Relaxed structures: Co3Ni2

Biaxial strain was applied to Co3Ni2 in the (110) plane. Positive strain is tensile. Indices refer to the conventional cell of the ordered crystal (P4/mmm). On the cubic axes of the simpler crystal in which Co and Ni aren't told apart, (110) is of the type {100}. The atoms and the rest of the lattice relaxed, so that the only stress is the imposed one.

Co3Ni2 (P4/mmm), +0.75% biaxial strain in the (110) plane, spin-polarized, relaxed in PBEsol:
{"group": "Cmmm", "cell": {"a": 3.411, "b": 3.467, "c": 17.707}, "sites": [["Co", "2a", 0, 0, 0], ["Co", "2c", 0, 0.5, 0.5], ["Co", "4k", 0, 0, 0.2007], ["Co", "4k", 0, 0, 0.4012], ["Ni", "4l", 0, 0.5, 0.1002], ["Ni", "4l", 0, 0.5, 0.3004]]}

Co3Ni2 (P4/mmm), +1.5% biaxial strain in the (110) plane, spin-polarized, relaxed in PBEsol:
{"group": "Cmmm", "cell": {"a": 3.38, "b": 3.493, "c": 17.839}, "sites": [["Co", "2a", 0, 0, 0], ["Co", "2c", 0, 0.5, 0.5], ["Co", "4k", 0, 0, 0.2006], ["Co", "4k", 0, 0, 0.4012], ["Ni", "4l", 0, 0.5, 0.1002], ["Ni", "4l", 0, 0.5, 0.3004]]}

Co3Ni2 (P4/mmm), +2.25% biaxial strain in the (110) plane, spin-polarized, relaxed in PBEsol:
{"group": "Cmmm", "cell": {"a": 3.348, "b": 3.519, "c": 17.971}, "sites": [["Co", "2a", 0, 0, 0], ["Co", "2c", 0, 0.5, 0.5], ["Co", "4k", 0, 0, 0.2006], ["Co", "4k", 0, 0, 0.4012], ["Ni", "4l", 0, 0.5, 0.1002], ["Ni", "4l", 0, 0.5, 0.3003]]}

Co3Ni2 (P4/mmm), +2.25% biaxial strain in the (110) plane, other dimensions held, spin-polarized, relaxed in PBEsol:
{"group": "Cmmm", "cell": {"a": 3.441, "b": 3.519, "c": 17.971}, "sites": [["Co", "2a", 0, 0, 0], ["Co", "2c", 0, 0.5, 0.5], ["Co", "4k", 0, 0, 0.2008], ["Co", "4k", 0, 0, 0.4014], ["Ni", "4l", 0, 0.5, 0.1002], ["Ni", "4l", 0, 0.5, 0.3005]]}
